Relaxed structures from a DFT study of a Si dangling bond (backed by three Si, a model of the Pb1 centre) near the interface of Si4O5N2 on Si(001)

They can include metastable forms and reference structures, such as a clean host or a free molecule. Learned potentials proposed many of the starting structures, and made any amorphous part.

A reaction's end (H7N22O54Si154, charge +1), relaxed in r2SCAN:
237
Lattice="11.5491 0 0 0 11.5491 0 -0.5436 -0.5228 28.8671" pbc="T T T"
O 10.924 7.327 0.126
O 0.395 11.345 0.29
O 3.3 11.313 0.313
Si 10.299 11.424 0.514
Si 9.3 3.84 0.584
O 5.148 6.018 0.589
Si 4.942 11.256 0.637
Si 2.205 3.542 0.654
Si 4.592 7.531 0.659
Si 5.205 3.283 0.833
Si 9.484 7.457 1
Si 2.303 7.583 1.099
Si 1.843 11.356 1.116
Si 9.563 1.79 1.823
O 5.615 8.094 1.782
Si 5.478 5.234 2.043
Si 1.783 5.499 2.03
Si 9.554 9.584 1.966
Si 5.487 1.458 2.14
Si 1.838 1.824 2.238
Si 9.382 5.524 2.225
Si 5.549 9.67 2.286
Si 1.814 9.447 2.404
Si 7.585 1.721 3.271
Si 11.354 1.86 3.42
Si 7.394 5.612 3.419
Si 11.397 5.556 3.438
Si 7.622 9.656 3.401
Si 3.652 5.557 3.507
Si 11.331 9.455 3.527
Si 3.699 1.721 3.636
Si 3.704 9.558 3.742
Si 7.498 3.654 4.736
Si 7.498 7.612 4.712
Si 7.587 -0.062 4.828
Si 11.355 7.497 4.821
Si 11.364 11.45 4.792
Si 3.698 3.683 4.92
Si 11.378 3.701 4.869
Si 3.698 7.508 4.88
Si 3.648 11.442 5.054
Si 9.406 7.532 6.144
Si 9.479 -0.104 6.202
Si 1.746 3.683 6.243
Si 5.645 3.675 6.218
Si 9.413 3.701 6.169
Si 1.734 7.532 6.193
Si 5.641 7.555 6.191
Si 5.661 11.427 6.228
Si 1.672 11.432 6.256
Si 9.417 5.629 7.547
Si 1.709 9.474 7.54
Si 9.444 9.479 7.515
Si 1.726 1.78 7.615
Si 5.626 1.769 7.596
Si 9.454 1.795 7.578
Si 1.745 5.628 7.584
Si 5.648 5.627 7.557
Si 5.617 9.482 7.557
Si 3.68 1.755 8.924
Si 7.535 1.761 8.948
Si 3.698 5.635 8.92
Si 11.353 5.633 8.93
Si 3.648 9.497 8.875
Si 7.538 9.49 8.914
Si 11.357 9.485 8.908
Si 11.366 1.781 8.962
Si 7.532 5.631 8.954
Si -0.175 -0.16 10.315
Si 3.659 -0.166 10.286
Si 7.523 -0.158 10.323
Si -0.175 3.697 10.298
Si 3.684 3.679 10.264
Si 7.52 3.683 10.281
Si -0.174 7.588 10.276
Si 3.66 7.598 10.258
Si 7.531 7.584 10.284
Si 9.436 3.646 11.62
Si 1.771 3.661 11.639
Si 5.596 3.688 11.633
Si 9.462 7.608 11.632
Si 5.582 7.663 11.613
Si 1.763 -0.168 11.689
Si 5.563 -0.158 11.664
Si 9.455 -0.153 11.684
Si 1.747 7.562 11.657
Si 9.478 5.616 12.845
Si 5.535 5.698 12.851
Si 5.561 1.76 13.018
Si 1.754 5.59 12.965
Si 1.745 1.758 13.062
Si 9.441 1.763 13.058
Si 1.803 9.465 13.081
Si 5.614 9.526 13.113
Si 9.447 9.497 13.077
Si 7.513 5.777 14.046
Si -0.216 5.44 14.251
Si 3.692 5.676 14.312
Si -0.186 1.711 14.442
Si 7.477 1.727 14.382
Si 3.673 1.815 14.439
Si -0.153 9.422 14.399
Si 3.712 9.462 14.53
Si 7.554 9.628 14.516
Si 7.323 3.86 15.288
Si -0.128 7.366 15.528
Si 7.521 7.553 15.593
Si 3.61 3.809 15.75
Si -0.186 -0.236 15.81
Si 3.735 -0.098 15.82
Si -0.267 3.615 15.838
Si 3.729 7.477 15.876
Si 7.619 -0.011 16.058
Si 9.063 3.858 16.748
Si 5.62 4.446 16.805
Si 9.481 7.086 16.77
Si 5.772 6.799 16.95
Si 1.679 6.879 16.928
Si 1.746 0.179 17.024
H 1.728 1.677 17.043
Si 1.7 4.373 17.064
Si 5.58 -0.041 17.315
N 9.276 5.43 17.41
Si 9.677 -0.037 17.473
O 8.303 2.762 17.788
O 1.36 7.837 18.236
O 5.362 10.112 18.219
N 5.652 1.343 18.439
O 6.039 3.956 18.355
N 9.764 7.634 18.415
O 10.241 1.121 18.529
O 6.268 6.974 18.514
O 9.467 10.24 18.466
Si 6.901 2.602 18.613
O 1.979 3.714 18.554
Si 9.69 6.007 18.941
Si 1.841 -0.05 19.358
Si 9.378 8.938 19.417
O 11.12 5.437 19.457
N 3.556 -0.103 19.625
O 3.409 8.667 19.57
Si 4.422 9.94 19.556
Si 1.8 8.376 19.686
Si 4.539 1.319 19.796
Si 7.127 7.062 19.884
Si 10.864 1.328 20.029
N 1.042 1.49 19.956
Si 1.921 3.04 20.03
N 7.792 8.663 20.017
O 7.401 2.322 20.12
N 8.477 5.923 20.127
N 1.179 9.992 20.056
N 3.481 2.526 20.578
O 1.352 7.103 20.689
O 7.556 -0.304 20.818
Si 0.442 5.7 20.801
O 10.36 9.027 20.764
O 5.403 9.702 20.823
O 10.594 0.002 20.91
O 10.145 2.508 20.891
H 6.147 6.834 20.949
O 1.328 4.304 20.974
Si 7.008 9.743 21.068
Si 7.044 1.184 21.241
Si -0.117 10.199 21.166
N 5.364 1.155 21.355
Si 9.011 5.64 21.723
N 10.751 5.88 22.026
H 2.89 0.526 22.097
Si 3.874 1.612 22.074
O 8.639 4.158 22.247
Si 9.255 2.667 22.259
O 7.997 1.652 22.463
O 8.105 6.672 22.59
O 7.308 9.262 22.606
O 0.523 10.383 22.666
Si 7.227 7.811 23.312
O 5.634 7.416 23.373
O 10.18 2.435 23.559
O 3.943 2.042 23.652
H 1.602 5.389 23.653
Si 10.941 6.238 23.692
O 10.708 7.832 23.974
Si 0.997 10.908 24.139
H 7.086 4.375 24.324
N 0.895 5.645 24.334
O 2.513 -0.086 24.38
O 3.196 7.994 24.368
O 9.704 5.567 24.509
O 0.051 0.551 24.657
Si 4.723 7.479 24.702
Si 3.578 1.038 24.913
Si 10.475 1.671 24.941
N 7.823 7.75 24.923
N 0.866 9.47 25.094
N 7.124 4.944 25.159
Si 8.385 6.092 25.309
Si 10.873 8.762 25.292
O 4.902 0.263 25.435
O 4.606 5.999 25.381
Si 2.216 8.583 25.509
O 9.784 9.923 25.47
O 9.197 0.928 25.607
N 5.361 8.616 25.82
O 10.983 2.794 25.98
Si 1.325 5.484 25.97
Si 7.05 8.832 26.035
N 7.262 10.551 26.027
O 3.02 1.95 26.132
Si 5.752 5.121 26.169
Si 8.884 11.031 26.262
O 2.495 4.473 26.382
O 1.892 7.09 26.384
O 10.941 7.841 26.622
O 2.956 9.415 26.646
Si 5.926 -0.083 26.662
N 5.108 3.654 26.79
N 8.854 6.16 26.94
Si 3.418 3.269 27.017
N 0.007 5.243 27.009
Si 4.457 9.106 27.181
O 6.491 1.288 27.313
Si -0.398 3.59 27.364
O 6.29 6.025 27.418
Si 10.436 6.499 27.402
H 1.76 7.265 27.369
O 7.429 8.376 27.555
Si 6.091 2.745 27.939
N 5.101 10.528 27.891
O 9.207 11.025 27.851
Si 7.617 6.794 27.959
O 0.743 2.817 28.185
O 4.284 7.859 28.179
O 9.909 3.617 28.355
O 7.453 3.44 28.46
H 1.199 7.359 28.603
N 3.2 2.987 28.727

A reaction's end (H7N22O54Si154, charge +1), relaxed in r2SCAN:
237
Lattice="11.5491 0 0 0 11.5491 0 -0.5436 -0.5228 28.8671" pbc="T T T"
O 10.856 7.328 0.093
O 0.4 11.324 0.297
O 3.307 11.313 0.321
H 0.148 7.642 0.487
Si 10.305 11.429 0.482
Si 9.301 3.839 0.556
O 5.154 6.017 0.589
Si 4.616 7.536 0.633
Si 4.951 11.255 0.621
Si 2.209 3.549 0.652
Si 5.206 3.279 0.821
Si 9.311 7.464 1.062
Si 2.342 7.582 1.108
Si 1.852 11.351 1.117
Si 9.566 1.79 1.807
O 5.599 8.082 1.805
Si 5.476 5.227 2.04
Si 9.543 9.606 1.973
Si 5.49 1.456 2.131
Si 1.81 5.499 2.053
Si 1.841 1.825 2.232
Si 9.383 5.498 2.232
Si 5.544 9.669 2.282
Si 1.829 9.446 2.415
Si 7.586 1.719 3.261
Si 11.356 1.859 3.409
Si 7.388 5.604 3.426
Si 11.408 5.562 3.443
Si 7.609 9.656 3.412
Si 3.668 5.552 3.528
Si 11.336 9.45 3.529
Si 3.703 1.719 3.63
Si 3.713 9.561 3.756
Si 7.501 3.644 4.739
Si 7.5 7.607 4.718
Si 7.588 -0.057 4.83
Si 11.355 7.497 4.83
Si 11.36 11.452 4.787
Si 3.705 3.674 4.926
Si 11.375 3.697 4.865
Si 3.705 7.508 4.889
Si 3.651 11.449 5.058
Si 9.48 -0.105 6.204
Si 1.746 3.682 6.241
Si 5.649 3.668 6.224
Si 9.414 3.698 6.172
Si 1.739 7.532 6.197
Si 9.407 7.53 6.151
Si 5.645 7.553 6.199
Si 5.663 11.428 6.232
Si 1.671 11.432 6.254
Si 1.71 9.475 7.541
Si 9.446 9.479 7.519
Si 1.723 1.778 7.615
Si 5.631 1.767 7.605
Si 9.456 1.793 7.581
Si 1.746 5.625 7.585
Si 5.652 5.622 7.562
Si 9.419 5.626 7.551
Si 5.621 9.483 7.561
Si 3.679 1.754 8.925
Si 3.699 5.632 8.922
Si 11.356 5.631 8.934
Si 3.65 9.497 8.876
Si 7.54 9.49 8.919
Si 11.359 9.485 8.911
Si 7.539 1.759 8.955
Si 11.367 1.78 8.966
Si 7.535 5.629 8.96
Si -0.174 -0.161 10.319
Si 3.66 -0.167 10.288
Si 7.526 -0.16 10.329
Si -0.173 3.696 10.302
Si 3.685 3.677 10.266
Si 7.523 3.682 10.286
Si -0.173 7.587 10.279
Si 3.661 7.597 10.258
Si 7.533 7.583 10.288
Si 9.438 3.645 11.625
Si 1.772 3.66 11.642
Si 5.597 3.686 11.636
Si 9.464 7.608 11.635
Si 5.583 7.662 11.615
Si 1.765 -0.169 11.692
Si 5.565 -0.158 11.668
Si 9.457 -0.154 11.69
Si 1.749 7.561 11.66
Si 9.481 5.616 12.848
Si 5.536 5.697 12.853
Si 5.562 1.76 13.023
Si 1.756 5.589 12.968
Si 1.747 1.757 13.065
Si 9.444 1.762 13.062
Si 1.805 9.464 13.084
Si 5.615 9.525 13.116
Si 9.449 9.496 13.081
Si 7.515 5.777 14.048
Si -0.214 5.439 14.254
Si 3.693 5.675 14.315
Si -0.183 1.711 14.446
Si 7.479 1.726 14.386
Si 3.674 1.814 14.443
Si -0.151 9.422 14.403
Si 3.713 9.462 14.533
Si 7.555 9.628 14.519
Si 7.325 3.86 15.29
Si -0.126 7.366 15.53
Si 7.525 7.552 15.595
Si -0.183 -0.236 15.813
Si 3.736 -0.099 15.823
Si -0.265 3.615 15.841
Si 3.61 3.81 15.753
Si 3.73 7.476 15.877
Si 7.621 -0.013 16.062
Si 9.065 3.859 16.752
Si 5.621 4.447 16.806
Si 9.484 7.087 16.775
Si 1.681 6.882 16.933
Si 1.748 0.177 17.03
H 1.73 1.675 17.044
Si 5.774 6.8 16.951
Si 1.701 4.374 17.07
Si 5.581 -0.041 17.319
N 9.281 5.431 17.412
Si 9.681 -0.038 17.478
O 8.304 2.762 17.787
O 1.364 7.845 18.235
O 5.361 10.11 18.219
N 5.653 1.343 18.44
O 6.04 3.956 18.354
N 9.77 7.634 18.418
O 10.243 1.12 18.532
O 6.269 6.977 18.513
O 9.472 10.237 18.467
Si 6.902 2.602 18.615
O 1.98 3.714 18.556
Si 9.695 6.006 18.945
Si 1.843 -0.053 19.365
Si 9.384 8.937 19.423
O 11.125 5.436 19.457
N 3.558 -0.104 19.626
O 3.41 8.666 19.572
Si 4.423 9.938 19.559
Si 1.801 8.375 19.691
Si 4.54 1.319 19.8
Si 7.129 7.063 19.884
Si 10.867 1.326 20.035
N 1.044 1.488 19.957
Si 1.923 3.038 20.033
N 7.795 8.663 20.016
O 7.404 2.323 20.121
N 8.477 5.922 20.124
N 1.18 9.991 20.06
N 3.485 2.527 20.577
O 1.347 7.101 20.685
O 7.557 -0.302 20.811
Si 0.442 5.697 20.809
O 10.363 9.027 20.77
O 5.407 9.701 20.822
O 10.599 0.001 20.916
O 10.145 2.509 20.89
H 6.146 6.835 20.945
O 1.324 4.295 20.98
Si 7.012 9.745 21.067
Si 7.047 1.184 21.242
Si -0.111 10.198 21.179
N 5.367 1.157 21.357
Si 9.006 5.637 21.723
N 10.742 5.86 22.025
H 2.895 0.531 22.099
Si 3.878 1.618 22.077
O 8.621 4.155 22.239
Si 9.253 2.671 22.257
O 8.002 1.647 22.464
O 8.102 6.675 22.585
O 7.318 9.268 22.604
O 0.529 10.377 22.674
Si 7.223 7.815 23.307
O 5.635 7.425 23.365
O 10.185 2.455 23.555
O 3.946 2.058 23.652
H 1.321 4.813 23.695
Si 10.961 6.171 23.699
O 10.788 7.762 24.029
Si 1.01 10.901 24.154
H 7.056 4.375 24.317
N 0.868 5.484 24.304
O 3.213 8.084 24.34
O 2.518 -0.067 24.373
O 9.672 5.553 24.5
O 0.058 0.561 24.639
Si 4.698 7.514 24.679
Si 3.579 1.048 24.911
Si 10.485 1.675 24.928
N 7.825 7.75 24.919
N 7.096 4.947 25.149
N 0.872 9.491 25.121
Si 8.359 6.087 25.287
Si 10.895 8.775 25.291
O 4.912 0.282 25.426
O 4.588 6.028 25.367
O 9.776 9.925 25.405
Si 2.188 8.511 25.544
O 9.201 0.935 25.588
N 5.369 8.624 25.814
Si 1.369 5.56 25.95
O 10.989 2.788 25.98
Si 7.049 8.842 26.022
N 7.268 10.559 26.019
O 3.02 1.954 26.134
Si 5.718 5.137 26.149
O 1.803 7.091 26.244
Si 8.895 11.028 26.222
O 2.481 4.479 26.402
O 2.95 9.398 26.649
Si 5.93 -0.073 26.651
O 10.852 7.911 26.67
N 5.096 3.667 26.785
N 8.832 6.137 26.939
Si 3.403 3.284 27.01
N 0.008 5.257 26.989
Si 4.444 9.116 27.16
O 6.499 1.298 27.305
Si -0.391 3.609 27.344
Si 10.43 6.483 27.276
O 6.273 6.03 27.409
O 7.447 8.383 27.545
O 9.238 11.011 27.815
Si 6.085 2.755 27.92
Si 7.592 6.801 27.925
N 5.101 10.54 27.879
O 0.732 2.841 28.197
O 4.356 7.885 28.194
O 9.908 3.642 28.336
O 7.446 3.455 28.452
H 1.165 7.277 28.64
N 3.199 2.986 28.727

A reaction's end (H7N22O54Si154, charge +1), relaxed in r2SCAN:
237
Lattice="11.5491 0 0 0 11.5491 0 -0.5436 -0.5228 28.8671" pbc="T T T"
O 10.899 7.327 0.149
O 0.399 11.344 0.293
O 3.306 11.314 0.317
Si 10.303 11.411 0.497
Si 9.281 3.832 0.6
O 5.157 6.013 0.587
Si 4.949 11.245 0.629
Si 2.215 3.516 0.672
Si 4.594 7.527 0.652
Si 5.213 3.274 0.834
Si 9.445 7.452 1.021
Si 2.302 7.58 1.051
Si 1.849 11.338 1.115
Si 9.556 1.774 1.819
O 5.592 8.071 1.815
Si 5.48 5.229 2.04
Si 1.794 5.501 2.03
Si 9.543 9.584 1.968
Si 5.49 1.446 2.139
Si 1.837 1.801 2.247
Si 9.377 5.515 2.239
Si 5.54 9.657 2.287
Si 1.812 9.422 2.389
Si 7.582 1.713 3.274
Si 11.349 1.851 3.418
Si 7.388 5.604 3.429
Si 11.402 5.551 3.436
Si 7.612 9.652 3.404
Si 3.658 5.547 3.509
Si 11.331 9.446 3.52
Si 3.703 1.714 3.638
Si 3.693 9.553 3.738
Si 7.497 3.644 4.742
Si 7.496 7.607 4.715
Si 7.583 -0.069 4.832
Si 11.353 7.492 4.82
Si 11.36 11.44 4.789
Si 3.698 3.676 4.922
Si 11.376 3.694 4.867
Si 3.695 7.503 4.877
Si 3.643 11.434 5.054
Si 9.405 7.526 6.144
Si 9.477 -0.111 6.203
Si 1.745 3.677 6.242
Si 5.643 3.667 6.222
Si 9.413 3.695 6.171
Si 1.734 7.527 6.192
Si 5.637 7.549 6.191
Si 5.656 11.42 6.23
Si 1.668 11.428 6.256
Si 9.417 5.624 7.548
Si 1.707 9.469 7.539
Si 9.444 9.473 7.517
Si 1.723 1.774 7.616
Si 5.624 1.762 7.6
Si 9.454 1.789 7.579
Si 1.743 5.622 7.583
Si 5.647 5.621 7.559
Si 5.614 9.475 7.558
Si 3.678 1.751 8.926
Si 7.535 1.756 8.949
Si 3.696 5.629 8.921
Si 11.353 5.628 8.932
Si 3.646 9.492 8.876
Si 7.536 9.485 8.915
Si 11.357 9.481 8.909
Si 11.365 1.776 8.964
Si 7.531 5.626 8.956
Si -0.175 -0.164 10.316
Si 3.658 -0.171 10.288
Si 7.522 -0.163 10.324
Si -0.175 3.693 10.3
Si 3.683 3.675 10.266
Si 7.52 3.679 10.283
Si -0.174 7.583 10.278
Si 3.659 7.593 10.258
Si 7.53 7.579 10.286
Si 9.436 3.643 11.623
Si 1.77 3.658 11.641
Si 5.596 3.684 11.635
Si 9.462 7.605 11.633
Si 5.581 7.659 11.614
Si 1.763 -0.172 11.691
Si 5.563 -0.161 11.666
Si 9.455 -0.157 11.686
Si 1.747 7.558 11.659
Si 9.479 5.613 12.848
Si 5.535 5.696 12.853
Si 5.561 1.757 13.022
Si 1.754 5.587 12.967
Si 1.746 1.754 13.064
Si 9.442 1.759 13.06
Si 1.804 9.462 13.082
Si 5.614 9.523 13.115
Si 9.447 9.493 13.079
Si 7.514 5.775 14.048
Si -0.215 5.438 14.254
Si 3.691 5.674 14.315
Si -0.185 1.709 14.445
Si 7.479 1.725 14.386
Si 3.673 1.812 14.442
Si -0.152 9.419 14.4
Si 3.712 9.46 14.532
Si 7.554 9.625 14.518
Si 7.325 3.858 15.291
Si -0.126 7.366 15.531
Si 7.524 7.55 15.596
Si -0.184 -0.239 15.811
Si 3.736 -0.101 15.823
Si -0.266 3.613 15.84
Si 3.609 3.808 15.753
Si 3.728 7.475 15.878
Si 7.621 -0.015 16.061
Si 9.065 3.859 16.752
Si 5.62 4.445 16.806
Si 9.484 7.088 16.775
Si 1.679 6.881 16.935
Si 1.746 0.172 17.03
Si 5.772 6.798 16.95
H 1.729 1.671 17.051
Si 1.7 4.375 17.068
Si 5.582 -0.045 17.318
N 9.283 5.431 17.413
Si 9.679 -0.041 17.473
O 8.305 2.763 17.791
O 1.361 7.84 18.243
O 5.36 10.109 18.222
N 5.654 1.34 18.441
O 6.038 3.954 18.356
N 9.772 7.635 18.42
O 10.243 1.122 18.525
O 6.267 6.975 18.514
O 9.474 10.239 18.471
Si 6.901 2.601 18.614
O 1.977 3.716 18.558
Si 9.698 6.007 18.945
Si 1.842 -0.056 19.366
Si 9.384 8.938 19.424
O 11.125 5.436 19.465
N 3.557 -0.105 19.629
O 3.407 8.665 19.577
Si 4.422 9.936 19.561
Si 1.798 8.373 19.697
Si 4.54 1.317 19.797
Si 7.128 7.062 19.882
Si 10.865 1.329 20.025
N 1.044 1.487 19.957
Si 1.922 3.037 20.031
N 7.795 8.662 20.016
O 7.403 2.323 20.122
N 8.477 5.922 20.122
N 1.179 9.991 20.071
N 3.485 2.527 20.574
O 1.346 7.099 20.694
O 7.556 -0.304 20.809
Si 0.446 5.693 20.814
O 10.36 9.032 20.777
O 5.406 9.699 20.825
O 10.59 0.006 20.908
O 10.144 2.513 20.883
H 6.15 6.834 20.948
O 1.32 4.288 20.983
Si 7.011 9.743 21.065
Si 7.045 1.181 21.239
Si -0.118 10.207 21.181
N 5.366 1.155 21.356
Si 9.003 5.637 21.718
N 10.741 5.853 22.031
H 2.891 0.54 22.102
Si 3.879 1.621 22.074
Si 9.247 2.671 22.245
O 8.617 4.155 22.238
O 8.004 1.643 22.461
O 8.113 6.682 22.585
O 7.319 9.27 22.604
O 0.509 10.411 22.684
Si 7.233 7.819 23.31
O 5.648 7.419 23.373
O 10.185 2.457 23.545
O 3.955 2.062 23.65
Si 10.941 6.175 23.7
H 1.033 4.547 23.844
O 10.831 7.762 24.033
Si 1.011 10.927 24.158
H 7.055 4.397 24.309
N 0.818 5.413 24.328
O 3.229 8.097 24.33
O 2.525 -0.059 24.371
O 9.666 5.553 24.503
O 0.083 0.603 24.668
Si 4.71 7.514 24.684
Si 3.59 1.053 24.91
Si 10.48 1.692 24.925
N 7.841 7.759 24.92
N 7.095 4.958 25.15
N 0.88 9.512 25.119
Si 8.361 6.096 25.301
Si 10.907 8.786 25.294
O 4.916 0.285 25.434
O 4.58 6.027 25.373
O 9.79 9.939 25.401
Si 2.202 8.536 25.523
O 9.22 0.948 25.616
N 5.379 8.618 25.822
O 10.963 2.873 25.946
Si 1.42 5.561 25.906
Si 7.059 8.837 26.034
N 7.276 10.558 26.023
O 3.018 1.967 26.123
Si 5.722 5.141 26.155
O 1.787 7.092 26.179
Si 8.902 11.029 26.236
O 2.48 4.481 26.433
Si 5.934 -0.078 26.661
O 10.869 7.915 26.663
O 2.959 9.383 26.654
N 5.102 3.667 26.791
N 8.849 6.133 26.937
Si 3.42 3.272 27.026
N 0.09 5.279 27.161
Si 4.455 9.101 27.175
O 6.501 1.296 27.309
Si -0.415 3.532 27.383
O 6.282 6.03 27.405
Si 10.38 6.59 27.421
O 7.463 8.371 27.547
O 9.24 11.005 27.823
Si 6.091 2.752 27.932
N 5.105 10.533 27.884
H 0.634 5.437 28.029
Si 7.602 6.787 27.959
O 0.749 2.801 28.185
O 4.358 7.872 28.204
O 9.905 3.603 28.367
O 7.452 3.452 28.457
H 1.236 7.282 28.55
N 3.201 2.97 28.733

A reaction's end (H7N22O54Si154, charge +1), relaxed in r2SCAN:
237
Lattice="11.5491 0 0 0 11.5491 0 -0.5436 -0.5228 28.8671" pbc="T T T"
O 10.954 7.329 0.135
O 0.402 11.32 0.291
O 3.304 11.301 0.32
Si 10.302 11.417 0.492
Si 2.208 3.51 0.623
Si 9.308 3.841 0.563
O 5.132 6.012 0.577
Si 4.628 7.535 0.634
Si 4.952 11.255 0.62
Si 5.208 3.276 0.818
Si 9.5 7.457 0.99
Si 1.849 11.361 1.105
Si 2.38 7.543 1.316
Si 9.565 1.788 1.803
O 5.627 8.091 1.777
Si 5.475 5.226 2.031
Si 1.74 5.442 2.038
Si 9.554 9.584 1.955
Si 5.491 1.456 2.131
Si 1.833 1.821 2.238
Si 9.375 5.522 2.211
Si 5.563 9.674 2.273
Si 1.804 9.482 2.449
Si 7.589 1.721 3.26
Si 11.344 1.858 3.412
Si 7.391 5.615 3.41
Si 7.628 9.656 3.399
Si 3.652 5.576 3.495
Si 11.367 5.553 3.454
Si 11.308 9.459 3.541
Si 3.703 1.726 3.624
Si 3.73 9.565 3.749
Si 7.495 3.655 4.726
Si 7.498 7.612 4.707
Si 7.588 -0.059 4.823
Si 11.35 7.498 4.829
Si 11.359 11.457 4.798
Si 3.686 3.689 4.912
Si 11.368 3.692 4.873
Si 3.7 7.516 4.889
Si 3.649 11.456 5.056
Si 9.4 7.532 6.148
Si 9.474 -0.101 6.206
Si 1.739 3.685 6.242
Si 5.641 3.683 6.207
Si 9.403 3.7 6.171
Si 1.732 7.535 6.196
Si 5.646 7.557 6.193
Si 5.664 11.431 6.227
Si 1.672 11.434 6.256
Si 9.415 5.628 7.549
Si 1.708 9.477 7.542
Si 9.442 9.481 7.518
Si 1.725 1.781 7.616
Si 5.621 1.776 7.592
Si 9.449 1.797 7.581
Si 1.743 5.629 7.585
Si 5.647 5.627 7.558
Si 5.616 9.486 7.557
Si 3.679 1.758 8.925
Si 7.529 1.766 8.949
Si 3.697 5.635 8.921
Si 11.352 5.634 8.932
Si 3.648 9.499 8.877
Si 7.535 9.492 8.916
Si 11.355 9.487 8.909
Si 11.364 1.783 8.962
Si 7.53 5.631 8.957
Si -0.176 -0.158 10.316
Si 3.658 -0.164 10.288
Si 7.519 -0.155 10.324
Si -0.175 3.699 10.3
Si 3.683 3.681 10.267
Si 7.518 3.685 10.284
Si -0.175 7.589 10.278
Si 3.659 7.599 10.259
Si 7.529 7.585 10.286
Si 9.435 3.647 11.623
Si 1.77 3.662 11.642
Si 5.595 3.689 11.637
Si 9.461 7.609 11.633
Si 5.581 7.664 11.615
Si 1.762 -0.167 11.691
Si 5.562 -0.157 11.668
Si 9.453 -0.151 11.685
Si 1.747 7.562 11.659
Si 9.478 5.617 12.847
Si 5.534 5.7 12.854
Si 5.56 1.761 13.023
Si 1.754 5.591 12.968
Si 1.745 1.759 13.065
Si 9.441 1.764 13.06
Si 1.802 9.465 13.083
Si 5.613 9.527 13.117
Si 9.446 9.498 13.078
Si 7.513 5.779 14.048
Si -0.216 5.44 14.254
Si 3.691 5.677 14.316
Si -0.186 1.711 14.446
Si 7.478 1.727 14.386
Si 3.672 1.815 14.444
Si -0.154 9.422 14.401
Si 3.71 9.462 14.533
Si 7.553 9.628 14.519
Si 7.324 3.861 15.29
Si -0.129 7.367 15.531
Si 7.524 7.552 15.597
Si -0.185 -0.236 15.813
Si 3.734 -0.099 15.824
Si -0.267 3.615 15.84
Si 3.609 3.81 15.753
Si 3.729 7.477 15.881
Si 7.619 -0.013 16.061
Si 9.064 3.859 16.752
Si 5.62 4.446 16.807
Si 9.482 7.086 16.778
Si 1.679 6.882 16.934
Si 1.745 0.175 17.031
H 1.727 1.674 17.043
Si 5.775 6.8 16.955
Si 1.699 4.375 17.07
Si 5.579 -0.043 17.318
N 9.281 5.429 17.414
Si 9.678 -0.041 17.479
O 8.302 2.759 17.784
O 1.36 7.846 18.235
O 5.362 10.109 18.218
N 5.651 1.342 18.437
O 6.04 3.953 18.353
N 9.768 7.633 18.419
O 10.243 1.118 18.53
O 6.274 6.972 18.515
O 9.466 10.235 18.466
Si 6.901 2.599 18.613
O 1.979 3.711 18.555
Si 9.695 6.005 18.949
Si 1.842 -0.055 19.367
Si 9.38 8.936 19.425
O 11.127 5.436 19.459
N 3.558 -0.106 19.622
O 3.409 8.665 19.568
Si 4.424 9.936 19.559
Si 1.801 8.374 19.692
Si 4.539 1.318 19.798
Si 7.131 7.057 19.89
Si 10.865 1.325 20.033
N 1.043 1.487 19.956
Si 1.922 3.037 20.034
N 7.794 8.659 20.02
O 7.404 2.316 20.117
N 8.481 5.919 20.129
N 1.181 9.991 20.063
N 3.483 2.524 20.576
O 1.351 7.1 20.685
O 7.556 -0.308 20.815
Si 0.443 5.697 20.812
O 10.363 9.026 20.769
O 5.406 9.699 20.823
O 10.596 -0.002 20.911
O 10.143 2.506 20.887
H 6.145 6.829 20.947
O 1.327 4.297 20.978
Si 7.01 9.739 21.073
Si 7.047 1.18 21.241
Si -0.113 10.197 21.18
N 5.366 1.154 21.353
Si 9.012 5.637 21.73
N 10.749 5.864 22.03
H 2.894 0.526 22.096
Si 3.877 1.612 22.075
O 8.628 4.152 22.241
Si 9.254 2.666 22.258
O 7.999 1.647 22.462
O 8.103 6.677 22.583
O 7.313 9.263 22.61
O 0.524 10.382 22.676
Si 7.227 7.81 23.318
O 5.638 7.419 23.374
O 10.187 2.433 23.55
O 3.949 2.047 23.651
H 1.431 4.978 23.682
Si 10.958 6.18 23.709
O 10.754 7.771 24.028
Si 1.003 10.892 24.16
H 7.072 4.375 24.34
N 0.875 5.525 24.327
O 3.211 8.052 24.349
O 2.513 -0.073 24.374
O 9.675 5.539 24.491
O 0.057 0.55 24.66
Si 4.705 7.498 24.69
Si 3.579 1.039 24.909
Si 10.483 1.67 24.935
N 7.827 7.745 24.929
N 0.869 9.47 25.112
N 7.116 4.947 25.173
Si 8.385 6.085 25.31
Si 10.888 8.758 25.309
O 4.909 0.269 25.427
O 4.603 6.017 25.382
O 9.78 9.919 25.43
Si 2.19 8.505 25.544
O 9.199 0.93 25.598
N 5.368 8.613 25.826
O 10.977 2.8 25.972
Si 1.365 5.566 25.975
Si 7.052 8.829 26.038
N 7.268 10.55 26.026
O 3.029 1.953 26.131
Si 5.742 5.142 26.171
Si 8.894 11.023 26.235
O 1.846 7.092 26.31
O 2.49 4.482 26.401
O 2.947 9.426 26.625
Si 5.932 -0.081 26.65
O 10.887 7.894 26.679
N 5.107 3.668 26.793
N 8.86 6.147 26.945
Si 3.413 3.285 27
N 0.022 5.262 27.017
Si 4.433 9.121 27.153
O 6.493 1.29 27.309
Si -0.389 3.616 27.34
O 6.287 6.037 27.432
Si 10.446 6.503 27.396
O 7.442 8.38 27.561
O 9.229 11.014 27.83
Si 6.093 2.751 27.921
N 5.098 10.533 27.882
Si 7.628 6.797 27.951
O 0.734 2.813 28.173
O 4.255 7.89 28.187
O 9.921 3.621 28.347
H 1.507 7.367 28.319
O 7.453 3.444 28.456
N 3.203 2.977 28.721
H 0.933 7.694 28.755
